Relaxed structures from a DFT study of Ta(NMe2)5 adsorbed on amorphous InGaZnO4 with 6.9 OH per nm²

They can include metastable forms and reference structures, such as a clean host or a free molecule. Learned potentials proposed many of the starting structures, and made any amorphous part.

A slab (C10Ga12H44In12N5O55TaZn12), relaxed in r2SCAN+rVV10 with the first 49 atoms held:
151
Lattice="10.829 0 0 0.3179 10.7511 0 0 0 36" pbc="T T F"
H 6.159 1.301 5.038
H 9.985 6.903 5
O 6.706 1.677 5.732
H 1.831 8.44 5.737
O 10.09 6.826 5.95
O 8.868 9.608 6.05
H 6.772 5.285 6.134
O 2.513 8.651 6.381
H 3.297 10.146 6.561
Zn 3.717 7.121 6.902
Zn 6.086 3.032 7.03
O 6.423 4.947 6.963
O 2.601 5.678 7.016
In 7.698 0.346 7.124
Zn 0.766 6.134 7.088
Ga 9.493 8.29 7.071
O 3.888 10.652 7.162
O 5.386 7.717 7.442
O 4.489 2.702 8.114
O 0.259 7.92 8.051
O 1.716 3.176 8.243
Zn 1.709 9.127 8.236
Ga 4.83 9.322 8.173
O 7.258 2.042 8.269
In 2.622 1.39 8.402
H 9.552 5.044 8.396
O 10.501 5.272 8.447
O 8.415 7.617 8.45
O 6.345 10.305 8.376
In 3.377 4.463 8.578
In 6.727 6.307 8.645
O 9.246 10.389 8.787
O 0.994 0.127 8.881
O 3.435 8.629 9.243
In 5.629 1.426 9.6
O 8.09 4.944 9.619
O 4.987 5.459 9.582
Ga 10.218 0.599 9.681
O 9.913 2.411 9.734
Zn 8.079 2.971 9.749
In 10.23 7.105 9.838
In 7.68 9.351 9.783
In 0.573 3.853 9.89
O 3.678 0.929 10.12
O 2.184 5.177 10.183
Zn 4.381 7.154 10.381
O 6.287 7.765 10.385
O 6.467 2.804 10.964
Zn 2.419 8.977 10.968
O 0.562 8.511 10.878
O 6.573 0.068 10.964
O 1.548 2.321 11.091
O 10.399 5.553 11.2
Zn 5.653 4.56 11.285
Ga 8.684 4.988 11.422
O 9.977 0.34 11.536
O 8.762 8.311 11.467
Ga 2.914 1.186 11.876
O 3.281 7.298 11.909
Ga 7.11 7.531 12.048
Ga 10.285 9.331 12.099
O 8.93 3.345 12.22
O 7.192 5.71 12.229
In 2.272 5.429 12.291
O 3.076 10.091 12.329
In 10.786 2.204 12.449
In 6.563 1.252 12.591
O 4.289 4.638 12.694
O 4.474 1.678 12.884
O 6.009 8.371 13.221
Zn 4.094 8.578 13.174
O 0.948 4.07 13.393
O 1.645 1.312 13.461
Ga 4.809 3.268 13.787
O 1.188 6.596 13.89
O 10.782 9.508 13.867
O 7.816 10.685 13.938
O 6.667 2.882 14.015
Ga 8.445 3.401 14.021
Zn 1.879 10.254 14.192
H 6.047 5.808 14.276
O 9.742 2.107 14.416
H 1.742 7.253 14.358
Zn 9.26 0.29 14.648
Ga 6.969 9.19 14.576
O 9.134 4.982 14.73
Ga 0.242 5.235 14.811
O 8.269 7.88 14.831
O 2.914 8.656 14.755
In 1.597 2.538 15.098
O 6.247 5.624 15.203
O 3.729 3.148 15.306
Zn 10.145 8.334 15.338
H 3.467 8.837 15.528
Ga 7.95 6.201 15.561
H 3.72 3.976 15.802
O 5.704 9.578 15.831
H 5.58 10.53 15.895
O 1.455 0.613 16.008
O 1.024 4.185 16.105
O 10.512 6.692 16.33
O 9.936 10.083 16.313
H 0.632 0.387 16.464
H 2.013 6.68 16.515
H 8.606 3.672 16.777
H 9.301 10.108 17.034
H 9.657 2.292 17.084
H 10.928 4.153 17.227
H 6.453 7.864 17.24
H 3.031 5.492 17.344
H 8.089 8.517 17.368
C 9.196 3.175 17.543
C 2.455 6.417 17.469
N 7.987 6.392 17.531
H 5.997 5.664 17.642
C 7.418 7.748 17.743
H 1.257 8.817 17.652
H 3.16 7.21 17.761
H 7.218 4.458 18.03
N 10.234 4.076 18.064
C 6.962 5.506 18.132
H 8.532 2.834 18.343
Ta 10.29 6.446 18.281
N 1.44 6.255 18.496
H 0.539 10.201 18.458
H 0.644 2.433 18.55
C 0.762 9.137 18.568
H 7.253 7.914 18.811
N 10.366 8.382 18.828
C 0.194 3.305 19.042
H 9.023 10 19.105
H 6.85 5.739 19.194
H 1.471 9.026 19.401
H 0.989 3.916 19.455
H 2.831 5.218 19.694
C 9.483 9.167 19.661
C 2.114 6.048 19.77
H 10.39 2.947 19.854
H 8.528 4.288 19.881
H 2.69 6.939 20.055
H 8.682 8.56 20.075
N 9.706 6.006 20.21
H 10.034 9.62 20.498
H 1.41 5.818 20.564
C 8.863 4.927 20.69
H 10.806 7.567 21.121
H 7.972 5.321 21.202
H 9.396 4.308 21.427
C 10.115 6.77 21.381
H 9.254 7.207 21.907
H 10.617 6.111 22.105

A slab (C10Ga12H44In12N5O55TaZn12), relaxed in r2SCAN+rVV10 with the first 49 atoms held:
151
Lattice="10.829 0 0 0.3179 10.7511 0 0 0 36" pbc="T T F"
H 6.159 1.301 5.038
H 9.985 6.903 5
O 6.706 1.677 5.732
H 1.831 8.44 5.737
O 10.09 6.826 5.95
O 8.868 9.608 6.05
H 6.772 5.285 6.134
O 2.513 8.651 6.381
H 3.297 10.146 6.561
Zn 3.717 7.121 6.902
Zn 6.086 3.032 7.03
O 6.423 4.947 6.963
O 2.601 5.678 7.016
In 7.698 0.346 7.124
Zn 0.766 6.134 7.088
Ga 9.493 8.29 7.071
O 3.888 10.652 7.162
O 5.386 7.717 7.442
O 4.489 2.702 8.114
O 0.259 7.92 8.051
O 1.716 3.176 8.243
Zn 1.709 9.127 8.236
Ga 4.83 9.322 8.173
O 7.258 2.042 8.269
In 2.622 1.39 8.402
H 9.552 5.044 8.396
O 10.501 5.272 8.447
O 8.415 7.617 8.45
O 6.345 10.305 8.376
In 3.377 4.463 8.578
In 6.727 6.307 8.645
O 9.246 10.389 8.787
O 0.994 0.127 8.881
O 3.435 8.629 9.243
In 5.629 1.426 9.6
O 8.09 4.944 9.619
O 4.987 5.459 9.582
Ga 10.218 0.599 9.681
O 9.913 2.411 9.734
Zn 8.079 2.971 9.749
In 10.23 7.105 9.838
In 7.68 9.351 9.783
In 0.573 3.853 9.89
O 3.678 0.929 10.12
O 2.184 5.177 10.183
Zn 4.381 7.154 10.381
O 6.287 7.765 10.385
O 6.467 2.804 10.964
Zn 2.419 8.977 10.968
O 0.554 8.511 10.881
O 6.596 0.08 10.967
O 1.545 2.356 11.112
O 10.401 5.545 11.209
Zn 5.673 4.574 11.286
Ga 8.676 4.998 11.429
O 9.972 0.342 11.526
O 8.746 8.314 11.491
Ga 2.899 1.184 11.861
O 3.313 7.327 11.911
Ga 7.075 7.539 12.078
Ga 10.272 9.336 12.094
O 8.921 3.327 12.188
O 7.174 5.715 12.211
In 2.297 5.446 12.281
O 3.036 10.113 12.315
In 10.77 2.184 12.446
In 6.575 1.256 12.602
O 4.249 4.594 12.64
O 4.481 1.628 12.852
O 6.001 8.434 13.239
Zn 4.085 8.639 13.174
O 1.653 1.352 13.463
O 0.978 4.082 13.532
Ga 4.725 3.222 13.723
O 1.289 6.619 13.787
O 10.741 9.577 13.858
O 6.617 2.994 14.019
Ga 8.455 3.405 13.993
O 7.747 10.731 14.042
H 1.792 7.323 14.247
Zn 1.833 10.325 14.203
O 9.738 2.098 14.385
O 9.119 4.976 14.618
Zn 9.212 0.309 14.714
Ga 0.184 5.4 14.745
O 2.858 8.748 14.723
Ga 6.912 9.195 14.671
O 8.147 7.899 15.047
In 1.561 2.61 15.092
O 3.684 3.133 15.26
H 6.56 4.522 15.343
Zn 10.121 8.429 15.326
H 3.355 8.887 15.538
H 4.461 5.641 15.717
H 4.706 7.382 15.841
Ga 8.44 6.244 15.91
O 5.644 9.611 15.917
O 1.441 0.737 16.04
O 10.35 6.685 15.982
H 5.519 10.565 15.957
H 4.103 3.391 16.108
O 6.812 5.114 16.066
H 7.531 2.693 16.178
O 0.926 4.29 16.166
C 4.302 6.506 16.359
O 10.026 10.141 16.375
H 0.635 0.501 16.523
H 3.216 6.648 16.461
H 9.2 2.727 16.82
H 0.524 4.375 17.034
C 8.142 2.544 17.07
H 9.382 10.159 17.087
H 8.069 1.469 17.313
H 4.19 1.521 17.439
H 6.925 8.167 17.539
H 5.931 1.733 17.749
N 4.925 6.34 17.66
H 2.688 3.116 17.823
H 8.667 8.435 17.778
N 8.059 6.412 17.913
N 4.772 3.486 17.972
C 4.936 2.036 18.06
H 3.136 4.824 18.059
Ta 6.279 4.893 18.1
C 7.799 7.849 18.106
N 7.679 3.363 18.164
H 4.565 8.358 18.155
C 3.385 3.8 18.325
H 10.115 6.694 18.385
H 9.537 5.017 18.463
C 4.408 7.351 18.566
C 9.274 6.056 18.67
H 3.324 7.23 18.719
H 4.777 1.676 19.088
H 7.637 8.106 19.158
H 9.364 2.728 19.27
C 8.275 2.854 19.386
H 3.221 3.667 19.404
H 4.895 7.294 19.538
H 7.875 1.861 19.652
H 9.11 6.15 19.748
N 6.231 5.121 20.091
H 8.105 3.529 20.223
H 5.239 3.266 20.345
H 7.213 6.956 20.414
C 5.573 4.12 20.926
C 6.775 6.136 20.968
H 4.71 4.556 21.447
H 7.545 5.715 21.631
H 5.987 6.545 21.616
H 6.266 3.754 21.696

A slab (C10Ga12H44In12N5O55TaZn12), relaxed in r2SCAN+rVV10 with the first 49 atoms held:
151
Lattice="10.829 0 0 0.3179 10.7511 0 0 0 36" pbc="T T F"
H 6.159 1.301 5.038
H 9.985 6.903 5
O 6.706 1.677 5.732
H 1.831 8.44 5.737
O 10.09 6.826 5.95
O 8.868 9.608 6.05
H 6.772 5.285 6.134
O 2.513 8.651 6.381
H 3.297 10.146 6.561
Zn 3.717 7.121 6.902
Zn 6.086 3.032 7.03
O 6.423 4.947 6.963
O 2.601 5.678 7.016
In 7.698 0.346 7.124
Zn 0.766 6.134 7.088
Ga 9.493 8.29 7.071
O 3.888 10.652 7.162
O 5.386 7.717 7.442
O 4.489 2.702 8.114
O 0.259 7.92 8.051
O 1.716 3.176 8.243
Zn 1.709 9.127 8.236
Ga 4.83 9.322 8.173
O 7.258 2.042 8.269
In 2.622 1.39 8.402
H 9.552 5.044 8.396
O 10.501 5.272 8.447
O 8.415 7.617 8.45
O 6.345 10.305 8.376
In 3.377 4.463 8.578
In 6.727 6.307 8.645
O 9.246 10.389 8.787
O 0.994 0.127 8.881
O 3.435 8.629 9.243
In 5.629 1.426 9.6
O 8.09 4.944 9.619
O 4.987 5.459 9.582
Ga 10.218 0.599 9.681
O 9.913 2.411 9.734
Zn 8.079 2.971 9.749
In 10.23 7.105 9.838
In 7.68 9.351 9.783
In 0.573 3.853 9.89
O 3.678 0.929 10.12
O 2.184 5.177 10.183
Zn 4.381 7.154 10.381
O 6.287 7.765 10.385
O 6.467 2.804 10.964
Zn 2.419 8.977 10.968
O 0.555 8.522 10.873
O 6.584 0.07 10.968
O 1.541 2.365 11.12
O 10.398 5.543 11.205
Zn 5.667 4.566 11.292
Ga 8.677 4.982 11.429
O 9.953 0.354 11.525
O 8.756 8.31 11.485
Ga 2.896 1.179 11.868
O 3.321 7.318 11.912
Ga 7.092 7.525 12.057
Ga 10.277 9.347 12.091
O 7.181 5.706 12.216
O 8.925 3.353 12.262
In 2.299 5.425 12.283
O 3.073 10.093 12.321
In 10.753 2.198 12.455
In 6.588 1.251 12.595
O 4.25 4.58 12.652
O 4.473 1.612 12.868
Zn 4.131 8.612 13.168
O 6.057 8.4 13.263
O 1.623 1.314 13.441
O 0.917 4.058 13.541
Ga 4.733 3.205 13.74
O 1.317 6.565 13.796
O 10.775 9.585 13.843
O 6.628 2.925 13.962
O 7.806 10.718 14.013
Ga 8.439 3.436 14.076
Zn 1.885 10.273 14.19
H 1.827 7.266 14.252
O 9.752 2.128 14.46
Zn 9.248 0.323 14.731
O 2.913 8.675 14.724
Ga 6.99 9.199 14.655
Ga 0.176 5.372 14.784
H 5.882 5.606 14.753
O 9.076 4.95 14.862
In 1.476 2.544 15.088
O 8.221 7.993 15.234
O 3.633 3.095 15.256
Zn 10.212 8.46 15.337
H 3.406 8.821 15.541
H 5.559 7.053 15.721
C 5.676 5.972 15.77
O 5.613 9.639 15.811
H 6.656 3.645 15.888
H 3.703 3.851 15.852
H 5.478 10.59 15.882
O 1.456 0.66 16.01
O 10.463 6.72 15.978
H 4.71 5.574 16.108
O 1.032 4.277 16.186
Ga 8.536 6.375 16.176
O 10.097 10.176 16.386
H 0.658 0.391 16.493
N 6.746 5.611 16.704
C 6.764 4.149 16.849
H 0.609 4.327 17.048
H 6.063 8.83 17.13
H 9.45 10.109 17.093
H 3.119 7.248 17.24
H 7.697 3.81 17.296
H 5.944 3.803 17.488
H 3.236 4.954 17.699
O 6.411 8.221 17.831
H 10.314 7.991 18.124
N 8.735 6.58 18.226
C 3.577 7.451 18.223
H 4.079 8.415 18.183
H 9.415 4.566 18.257
H 10.681 5.795 18.412
H 8.677 8.682 18.362
N 4.492 6.389 18.61
C 9.346 7.863 18.621
C 3.745 5.15 18.659
C 9.654 5.536 18.698
Ta 6.514 6.613 18.805
H 4.389 4.304 18.889
H 2.747 7.528 18.941
H 8.031 3.535 19.212
H 2.945 5.192 19.416
H 9.512 7.896 19.704
H 9.62 5.429 19.789
H 5.955 9.478 19.765
H 6.583 2.783 19.882
N 6.585 4.895 19.946
C 7.282 3.627 19.989
N 6.873 7.72 20.466
C 6.56 9.13 20.599
H 7.477 9.741 20.639
H 7.791 3.493 20.956
H 4.977 4.056 21.048
C 5.67 4.908 21.091
H 5.085 5.825 21.126
H 7.958 6.261 21.521
H 6.011 9.317 21.532
C 7.633 7.295 21.624
H 8.527 7.924 21.759
H 6.229 4.819 22.032
H 7.043 7.387 22.549

The free adsorbate (C10H30N5Ta), relaxed in r2SCAN+rVV10:
46
C10H30N5Ta
Ta -0.003 0.004 0.048
C -0.68 -0.826 2.909
N -0.146 0.19 2.019
C 0.268 1.364 2.771
H -1.531 -0.435 3.485
H -1.02 -1.693 2.345
H 0.08 -1.155 3.631
H 0.697 2.114 2.11
H 1.02 1.099 3.527
H -0.585 1.811 3.299
C -1.308 -2.666 -1.107
N -1.365 -1.486 -0.274
C -2.73 -1.272 0.176
H -1.556 -3.575 -0.539
H -0.316 -2.785 -1.537
H -2.035 -2.606 -1.932
H -2.803 -0.378 0.798
H -3.082 -2.129 0.768
H -3.426 -1.155 -0.667
C 1.489 2.432 -1.384
N 1.411 1.427 -0.348
C 2.696 1.318 0.322
H 1.665 3.434 -0.965
H 0.57 2.456 -1.965
H 2.324 2.231 -2.073
H 2.668 0.556 1.103
H 2.973 2.275 0.788
H 3.502 1.055 -0.378
C 1.542 -2.608 0.329
N 1.401 -1.377 -0.419
C 2.301 -1.349 -1.548
H 0.822 -2.653 1.147
H 2.552 -2.685 0.76
H 1.39 -3.501 -0.297
H 2.065 -2.139 -2.279
H 2.245 -0.388 -2.062
H 3.343 -1.511 -1.234
C -2.041 1.005 -2.08
N -1.308 1.255 -0.862
C -1.537 2.602 -0.383
H -1.926 -0.033 -2.393
H -3.115 1.209 -1.95
H -1.695 1.648 -2.905
H -1.288 3.365 -1.137
H -2.595 2.744 -0.119
H -0.937 2.809 0.505
